Relaxed structures from a DFT study of the Al vacancy on Al-terminated C15 Al2Lu(111)

They can include metastable forms and reference structures, such as a clean host or a free molecule. Learned potentials proposed many of the starting structures, and made any amorphous part.

A slab (Al43Lu16), relaxed in r2SCAN with the first 24 atoms held:
59
Lattice="5.4473 -9.435 0 5.4473 9.435 0 0 0 24" pbc="T T F"
Al 4.085 -3.931 6.5
Al 6.809 -3.931 6.5
Al 5.447 -1.572 6.5
Al 1.362 0.786 6.5
Al 4.085 0.786 6.5
Al 6.809 0.786 6.5
Al 9.533 0.786 6.5
Al 2.724 3.145 6.5
Al 8.171 3.145 6.5
Al 4.085 5.504 6.5
Al 6.809 5.504 6.5
Al 5.447 7.863 6.5
Lu 5.447 -6.29 8.168
Lu 2.724 -1.572 8.168
Lu 8.171 -1.572 8.168
Lu 5.447 3.145 8.168
Al 2.724 -4.718 8.724
Al 0 0 8.724
Al 5.447 0 8.724
Al 2.724 4.718 8.724
Lu 5.447 -3.145 9.28
Lu 2.724 1.573 9.28
Lu 8.171 1.573 9.28
Lu 5.447 6.29 9.28
Al 6.809 -5.505 10.947
Al 4.085 3.93 10.947
Al 5.451 -7.866 10.952
Al 4.083 -5.506 10.957
Al 2.723 -3.142 10.984
Al 8.171 -3.146 10.953
Al 1.366 -0.783 10.965
Al 4.08 -0.783 10.966
Al 6.805 -0.785 10.96
Al 9.537 -0.785 10.961
Al 5.443 1.569 10.952
Al 6.811 3.929 10.957
Lu 5.45 -3.141 12.55
Lu 2.723 1.573 12.587
Lu 8.17 1.553 12.56
Lu 5.443 6.293 12.552
Al 5.445 -6.306 13.165
Al 8.17 -1.586 13.189
Al 5.447 3.129 13.165
Al 2.723 -1.53 13.265
Lu 5.449 -0.026 13.85
Lu 5.443 9.409 13.849
Lu 8.17 -4.692 13.875
Lu 8.17 4.666 13.873
Al 5.455 -4.723 15.335
Al 8.17 0.005 15.332
Al 1.379 2.372 15.299
Al 4.064 2.37 15.299
Al 5.438 4.711 15.336
Al 4.086 -2.456 15.353
Al 6.766 -2.364 15.378
Al 6.793 2.302 15.364
Al 9.546 2.303 15.363
Al 6.806 6.978 15.353
Al 4.126 7.071 15.378
